Relaxed surfaces of CrRhTe2 (P-3m1)

Miller indices refer to the conventional cell with roughly a = 4.0 Å, c = 5.8 Å. A slab's termination, or an adsorbate's site, needn't be the most stable one. Unless it was free, the lattice is the bulk crystal's, which may come from another functional.

A (10-10) slab (6 Cr, 6 Rh and 12 Te atoms), relaxed in r2SCAN:
24
Lattice="4.1184 0 0 0 11.6974 0 0 0 23.8509" pbc="T T F"
Te 0 4.086 7.2
Te 0 9.935 7.2
Cr 2.059 5.709 8.335
Cr 2.059 11.558 8.335
Rh 2.059 2.885 8.568
Rh 2.059 8.734 8.568
Te 0 1.502 9.506
Te 0 7.351 9.506
Te 2.059 4.29 10.8
Te 2.059 10.138 10.8
Cr 0 0 11.925
Rh 0 2.924 11.925
Cr 0 5.849 11.925
Rh 0 8.773 11.925
Te 2.059 1.559 13.051
Te 2.059 7.408 13.051
Te 0 4.347 14.345
Te 0 10.195 14.345
Rh 2.059 2.964 15.282
Rh 2.059 8.813 15.282
Cr 2.059 0.14 15.515
Cr 2.059 5.989 15.515
Te 0 1.763 16.651
Te 0 7.611 16.651

A (01-12) slab (10 Cr, 10 Rh and 20 Te atoms), relaxed in r2SCAN:
40
Lattice="4.1184 0 0 0 18.4488 0 0 0 24.3039" pbc="T T F"
Te 2.059 7.481 7.144
Te 2.059 16.706 7.144
Cr 0 5.734 7.747
Cr 0 14.959 7.747
Rh 2.059 0.892 7.937
Rh 2.059 10.117 7.937
Te 2.059 3.575 7.983
Te 2.059 12.8 7.983
Te 0 1.03 9.398
Te 0 10.255 9.398
Rh 0 3.672 9.84
Cr 2.059 8.164 9.837
Rh 0 12.896 9.84
Cr 2.059 17.388 9.837
Te 0 6.36 10.405
Te 0 15.585 10.405
Te 2.059 3.723 11.654
Te 2.059 12.948 11.654
Cr 0 1.808 12.152
Rh 2.059 6.42 12.152
Cr 0 11.032 12.152
Rh 2.059 15.644 12.152
Te 2.059 9.117 12.65
Te 2.059 18.341 12.65
Te 0 6.479 13.899
Te 0 15.704 13.899
Cr 2.059 4.676 14.467
Rh 0 9.168 14.464
Cr 2.059 13.9 14.467
Rh 0 18.393 14.464
Te 0 2.585 14.906
Te 0 11.809 14.906
Te 2.059 0.04 16.321
Te 2.059 9.265 16.321
Rh 2.059 2.723 16.367
Rh 2.059 11.948 16.367
Cr 0 7.106 16.557
Cr 0 16.33 16.557
Te 2.059 5.358 17.16
Te 2.059 14.583 17.16

A (10-12) slab (10 Cr, 10 Rh and 20 Te atoms), relaxed in r2SCAN:
40
Lattice="4.1184 0 0 0 18.4488 0 0 0 23.9748" pbc="T T F"
Te 2.059 0.029 7.213
Te 2.059 9.254 7.213
Te 2.059 3.556 7.501
Te 2.059 12.78 7.501
Rh 0 1.732 7.606
Rh 0 10.956 7.606
Cr 2.059 6.369 7.726
Cr 2.059 15.593 7.726
Cr 0 3.77 9.548
Te 0 6.624 9.5
Cr 0 12.995 9.548
Te 0 15.849 9.5
Rh 2.059 8.436 9.791
Rh 2.059 17.661 9.791
Te 0 0.93 10.079
Te 0 10.154 10.079
Te 2.059 3.795 11.575
Te 2.059 13.019 11.575
Cr 2.059 0.95 11.987
Rh 0 5.563 11.987
Cr 2.059 10.175 11.987
Rh 0 14.787 11.987
Te 2.059 7.33 12.4
Te 2.059 16.555 12.4
Te 0 0.971 13.896
Te 0 10.195 13.896
Rh 2.059 2.689 14.184
Rh 2.059 11.913 14.184
Cr 0 7.355 14.427
Cr 0 16.579 14.427
Te 0 4.501 14.475
Te 0 13.725 14.475
Cr 2.059 4.756 16.249
Cr 2.059 13.981 16.249
Rh 0 0.169 16.368
Rh 0 9.393 16.368
Te 2.059 7.569 16.474
Te 2.059 16.794 16.474
Te 2.059 1.872 16.762
Te 2.059 11.096 16.762

A (20-21) slab (16 Cr, 16 Rh and 32 Te atoms, net moment 3.1 μB), relaxed in r2SCAN:
64
Lattice="8.2367 0 0 2.0592 12.2291 0 0 0 27.9862" pbc="T T F"
Te 2.026 4.43 7.353
Te 6.209 4.453 7.37
Cr 2.058 12.145 7.902
Rh 8.236 2.823 8.311
Rh 4.12 2.951 8.277
Te 2.133 1.266 8.73
Te 6.105 1.267 8.74
Te 2.061 9.624 8.724
Te 6.176 9.727 8.846
Cr 8.246 5.547 8.943
Cr 4.11 5.591 8.896
Rh 4.14 8.266 9.883
Rh 8.216 8.269 9.885
Cr 4.154 11.099 10.349
Cr 8.199 11.097 10.351
Te 2.058 6.705 10.536
Te 6.179 6.733 10.518
Te 8.235 3.422 10.848
Te 4.12 3.441 10.855
Rh 2.062 1.744 11.401
Rh 6.175 1.747 11.409
Te 8.236 0.01 12.015
Te 4.118 0.026 12.061
Cr 2.06 4.552 12.428
Cr 6.176 4.556 12.431
Te 4.122 9.059 12.424
Te 8.233 9.056 12.424
Rh 6.179 7.418 13.13
Rh 2.057 7.421 13.159
Te 4.12 5.794 13.924
Te 8.235 5.793 13.916
Cr 2.06 10.148 13.989
Cr 6.177 10.15 13.997
Te 2.058 2.274 14.063
Te 6.179 2.276 14.07
Rh 4.121 0.648 14.827
Rh 8.235 0.651 14.856
Cr 4.117 3.516 15.558
Cr 8.238 3.512 15.555
Te 4.115 11.239 15.562
Te 8.24 11.242 15.562
Te 2.059 8.043 15.925
Te 6.178 8.058 15.971
Rh 4.116 6.325 16.585
Rh 8.239 6.321 16.577
Te 2.058 4.627 17.131
Te 6.179 4.647 17.139
Te 8.235 1.335 17.468
Te 4.119 1.364 17.45
Cr 4.082 9.199 17.638
Cr 8.274 9.201 17.635
Rh 4.097 12.031 18.103
Rh 8.258 12.029 18.101
Cr 6.168 2.522 19.043
Cr 2.068 2.477 19.09
Te 2.06 10.57 19.14
Te 8.309 6.802 19.247
Te 4.045 6.802 19.256
Te 6.176 10.674 19.262
Rh 2.057 5.118 19.709
Rh 6.178 5.245 19.675
Cr 6.179 8.152 20.084
Te 4.151 3.638 20.633
Te 8.206 3.615 20.616

A (30-31) slab (18 Cr, 18 Rh and 36 Te atoms, net moment 0.4 μB), relaxed in r2SCAN with the first 30 atoms held:
72
Lattice="4.1184 0 0 0 35.81 0 0 0 26.6153" pbc="T T F"
Te 0 12.053 11.29
Te 2.059 29.958 11.29
Rh 0 1.445 11.56
Rh 2.059 19.35 11.56
Te 2.059 8.742 11.83
Te 0 26.647 11.83
Cr 0 4.311 12.143
Cr 2.059 22.216 12.143
Te 0 17.784 12.455
Te 2.059 35.689 12.455
Rh 0 7.176 12.725
Rh 2.059 25.081 12.725
Te 2.059 14.473 12.995
Te 0 32.378 12.995
Cr 0 10.042 13.308
Cr 2.059 27.947 13.308
Te 2.059 5.611 13.62
Te 0 23.516 13.62
Rh 0 12.908 13.89
Rh 2.059 30.813 13.89
Te 0 2.3 14.16
Te 2.059 20.205 14.16
Cr 0 15.774 14.473
Cr 2.059 33.679 14.473
Te 2.059 11.342 14.785
Te 0 29.247 14.785
Rh 2.059 0.734 15.055
Rh 0 18.639 15.055
Te 0 8.031 15.325
Te 2.059 25.936 15.325
Te 0 3.724 7.146
Cr 2.059 35.104 8.03
Rh 2.059 2.261 8.238
Te 0 9.338 8.3
Te 2.059 27.357 8.272
Cr 2.059 5.026 8.611
Te 0 0.751 8.938
Cr 0 22.938 9.103
Rh 0 25.861 9.337
Te 2.059 32.759 9.311
Rh 2.059 7.866 9.37
Te 0 15.043 9.48
Cr 2.059 10.685 9.769
Cr 0 28.65 9.763
Te 0 6.335 10.075
Te 2.059 24.351 10.067
Rh 2.059 13.545 10.546
Te 0 20.65 10.473
Rh 0 31.461 10.504
Te 2.059 3.077 10.755
Cr 0 34.327 10.845
Cr 2.059 16.411 10.942
Cr 2.059 3.664 15.67
Cr 0 21.575 15.783
Te 2.059 17.089 15.855
Te 0 35.097 16.017
Rh 2.059 6.527 16.062
Rh 0 24.454 16.064
Te 0 13.781 16.537
Te 2.059 31.617 16.514
Cr 2.059 9.416 16.844
Cr 0 27.261 16.858
Te 0 5.029 17.119
Rh 2.059 12.251 17.237
Te 2.059 23.014 17.176
Rh 0 30.049 17.19
Te 0 19.447 17.665
Cr 2.059 15.117 17.976
Te 0 10.771 18.306
Rh 2.059 17.871 18.295
Te 2.059 28.591 18.275
Te 0 16.442 19.4

A (10-11) slab (8 Cr, 8 Rh and 16 Te atoms, net moment 0.5 μB), relaxed in r2SCAN:
32
Lattice="4.1184 0 0 0 13.7008 0 0 0 27.1386" pbc="T T F"
Te 0 2.263 7.266
Rh 2.059 0.554 7.818
Te 0 12.532 7.867
Cr 2.059 3.068 9.037
Cr 0 9.989 9.151
Te 0 7.309 9.945
Te 2.059 0.573 10.383
Rh 2.059 5.587 10.623
Rh 0 12.554 10.592
Te 0 3.924 10.828
Te 2.059 10.713 10.796
Cr 2.059 8.126 11.845
Cr 0 1.304 12.156
Te 2.059 5.663 13.331
Te 0 12.331 13.287
Rh 0 3.911 13.525
Rh 2.059 10.492 13.613
Te 0 8.74 13.808
Te 2.059 2.072 13.852
Cr 2.059 13.1 14.982
Cr 0 6.278 15.293
Te 0 3.69 16.343
Te 2.059 10.479 16.31
Rh 2.059 1.85 16.547
Rh 0 8.816 16.516
Te 0 0.129 16.755
Te 2.059 7.094 17.194
Cr 2.059 4.414 17.987
Cr 0 11.336 18.102
Rh 0 0.148 19.321
Te 2.059 1.871 19.271
Te 2.059 12.14 19.873

A (20-21) slab (8 Cr, 8 Rh and 16 Te atoms, net moment 0.9 μB), relaxed in r2SCAN with the first 12 atoms held:
32
Lattice="4.1184 0 0 2.0592 12.2291 0 0 0 27.8751" pbc="T T F"
Rh 2.059 1.757 11.434
Te 4.118 0.113 12.176
Cr 2.059 4.554 12.287
Te 4.118 8.995 12.398
Rh 2.059 7.351 13.14
Te 4.118 5.708 13.882
Cr 2.059 10.149 13.993
Te 2.059 2.36 14.104
Rh 4.118 0.717 14.846
Te 4.118 11.302 15.588
Cr 4.118 3.514 15.699
Te 2.059 7.955 15.81
Te 2.059 4.423 7.259
Cr 2.059 12.156 7.701
Rh 4.118 2.851 8.205
Te 2.059 1.281 8.769
Cr 4.118 5.579 8.825
Te 2.059 9.698 8.752
Rh 4.118 8.297 9.822
Cr 4.118 11.119 10.441
Te 2.059 6.727 10.455
Te 4.118 3.442 10.777
Rh 4.118 6.303 16.556
Te 2.059 4.69 17.199
Te 4.118 1.345 17.546
Cr 4.118 9.168 17.534
Rh 4.118 11.993 18.118
Cr 2.059 2.538 19.116
Te 2.059 10.459 19.066
Te 4.118 6.888 19.226
Rh 2.059 5.265 19.689
Te 4.118 3.711 20.644

A (20-23) slab (16 Cr, 16 Rh and 32 Te atoms, net moment 0.1 μB), relaxed in r2SCAN:
64
Lattice="4.1184 0 0 0 31.7059 0 0 0 24.8668" pbc="T T F"
Te 0 28.6 7.547
Te 2.059 12.886 7.801
Te 0 25.162 7.816
Cr 0 31.27 7.772
Te 2.059 9.417 7.888
Rh 2.059 26.88 7.961
Rh 0 11.116 8.1
Cr 2.059 6.735 8.788
Cr 0 22.492 8.755
Te 2.059 3.99 8.916
Te 0 19.745 8.969
Te 0 16.293 9.128
Te 2.059 0.534 9.188
Rh 0 2.202 9.312
Rh 2.059 17.969 9.355
Cr 2.059 29.257 9.594
Cr 0 13.491 9.653
Te 0 7.206 10.521
Te 2.059 22.988 10.483
Rh 0 24.803 10.509
Te 2.059 26.547 10.534
Rh 2.059 9.028 10.592
Te 0 10.761 10.635
Cr 0 4.436 10.927
Cr 2.059 20.229 10.944
Te 2.059 13.851 11.614
Te 0 29.665 11.565
Rh 0 15.717 11.743
Rh 2.059 31.527 11.746
Te 0 1.619 11.948
Te 2.059 17.45 11.921
Cr 0 26.86 12.382
Cr 2.059 11.07 12.485
Te 2.059 4.605 12.919
Te 0 20.48 12.946
Rh 0 6.403 13.12
Rh 2.059 22.213 13.124
Te 2.059 8.265 13.301
Te 0 24.079 13.253
Cr 2.059 1.788 13.94
Cr 0 17.701 13.923
Te 2.059 27.169 14.231
Te 0 11.383 14.333
Rh 0 28.902 14.275
Te 2.059 30.723 14.346
Rh 2.059 13.127 14.358
Te 0 14.942 14.384
Cr 2.059 24.439 15.214
Cr 0 8.673 15.273
Rh 0 19.961 15.512
Rh 2.059 4.022 15.555
Te 0 5.69 15.679
Te 2.059 21.636 15.739
Te 2.059 18.185 15.897
Te 0 2.234 15.951
Cr 2.059 15.438 16.112
Cr 0 31.195 16.079
Rh 2.059 26.814 16.767
Rh 0 11.05 16.905
Te 0 28.513 16.979
Cr 2.059 6.659 17.095
Te 2.059 12.768 17.051
Te 0 25.044 17.066
Te 2.059 9.33 17.32

A (11-20) slab (10 Cr, 10 Rh and 20 Te atoms), relaxed in r2SCAN:
40
Lattice="7.1332 0 0 0 11.6974 0 0 0 22.5767" pbc="T T F"
Te 2.247 1.596 7.15
Te 4.886 4.253 7.15
Te 2.247 7.444 7.15
Te 4.886 10.102 7.15
Cr 0 0 7.459
Rh 0 2.924 7.548
Cr 0 5.849 7.459
Rh 0 8.773 7.548
Cr 3.567 0 9.057
Cr 3.567 5.849 9.057
Te 5.872 1.561 9.296
Rh 3.567 2.924 9.264
Te 1.261 4.288 9.296
Te 5.872 7.41 9.296
Rh 3.567 8.773 9.264
Te 1.261 10.137 9.296
Cr 0 0 11.288
Te 2.377 1.547 11.288
Rh 0 2.924 11.288
Te 4.756 4.301 11.288
Cr 0 5.849 11.288
Te 2.377 7.396 11.288
Rh 0 8.773 11.288
Te 4.756 10.15 11.288
Te 5.872 1.561 13.28
Rh 3.567 2.924 13.312
Te 1.261 4.288 13.28
Te 5.872 7.41 13.28
Rh 3.567 8.773 13.312
Te 1.261 10.137 13.28
Cr 3.567 0 13.52
Cr 3.567 5.849 13.52
Rh 0 2.924 15.028
Rh 0 8.773 15.028
Cr 0 0 15.118
Cr 0 5.849 15.118
Te 2.247 1.596 15.427
Te 4.886 4.253 15.427
Te 2.247 7.444 15.427
Te 4.886 10.102 15.427

A (02-21) slab (16 Cr, 16 Rh and 32 Te atoms), relaxed in r2SCAN:
64
Lattice="4.1184 0 0 0 24.4582 0 0 0 27.9862" pbc="T T F"
Te 2.059 22.459 7.421
Te 0 10.362 7.517
Rh 0 2.587 7.645
Cr 0 24.293 8.095
Cr 2.059 12.186 8.347
Te 0 13.974 8.669
Te 2.059 1.76 8.773
Te 2.059 17.149 8.918
Te 0 4.841 8.95
Rh 2.059 9.465 9.128
Rh 0 21.728 9.078
Cr 0 18.888 9.706
Cr 2.059 6.614 9.792
Te 0 8.453 10.433
Te 2.059 20.739 10.409
Rh 0 16.095 10.482
Rh 2.059 3.848 10.552
Te 0 23.723 10.848
Te 2.059 11.392 10.934
Cr 0 13.269 11.355
Cr 2.059 1.093 11.512
Te 2.059 15.167 11.981
Te 0 2.952 12.107
Rh 2.059 22.702 12.302
Rh 0 10.409 12.371
Te 0 18.031 12.407
Te 2.059 5.831 12.526
Cr 2.059 19.887 13.118
Cr 0 7.636 13.189
Te 0 21.716 13.806
Te 2.059 9.448 13.89
Rh 2.059 17.097 13.913
Rh 0 4.887 14.072
Te 0 12.536 14.096
Te 2.059 0.269 14.179
Cr 2.059 14.348 14.797
Cr 0 2.098 14.867
Te 0 16.153 15.459
Te 2.059 3.953 15.578
Rh 2.059 11.575 15.615
Rh 0 23.74 15.683
Te 2.059 19.032 15.879
Te 0 6.818 16.005
Cr 0 20.892 16.473
Cr 2.059 8.716 16.631
Te 0 10.593 17.052
Te 2.059 22.719 17.137
Rh 0 18.137 17.433
Rh 2.059 5.889 17.503
Te 0 1.245 17.576
Te 2.059 13.531 17.553
Cr 0 15.37 18.193
Cr 2.059 3.096 18.278
Rh 2.059 0.257 18.906
Rh 0 12.52 18.858
Te 2.059 17.143 19.035
Te 0 4.835 19.067
Te 0 20.224 19.212
Te 2.059 8.01 19.316
Cr 0 9.798 19.638
Cr 2.059 22.149 19.89
Rh 2.059 19.397 20.339
Te 2.059 11.622 20.469
Te 0 23.984 20.564

A (02-21) slab (8 Cr, 8 Rh and 16 Te atoms, net moment 0.4 μB), relaxed in r2SCAN with the first 12 atoms held:
32
Lattice="4.1184 0 0 -2.0592 12.2291 0 0 0 27.813" pbc="T T F"
Cr 2.059 1.04 11.434
Te 0 2.887 12.114
Rh 0 10.472 12.287
Te 2.059 5.828 12.46
Cr 0 7.675 13.14
Te 2.059 9.522 13.82
Rh 0 4.878 13.993
Te 2.059 0.233 14.166
Cr 0 2.08 14.846
Te 2.059 3.928 15.526
Rh 2.059 11.512 15.699
Te 0 6.868 15.872
Te 0 10.172 7.406
Rh 0 2.555 7.616
Cr 2.059 12.016 8.069
Te 2.059 1.721 8.731
Te 0 4.795 8.947
Rh 2.059 9.437 9.066
Cr 2.059 6.592 9.738
Te 0 8.452 10.401
Rh 2.059 3.804 10.55
Te 2.059 11.444 10.81
Cr 2.059 8.696 16.587
Te 0 10.531 17.107
Rh 2.059 5.907 17.4
Te 0 1.233 17.598
Cr 2.059 3.096 18.209
Rh 2.059 0.233 18.915
Te 0 4.85 18.961
Te 2.059 7.962 19.281
Cr 0 9.734 19.678
Te 2.059 11.552 20.519
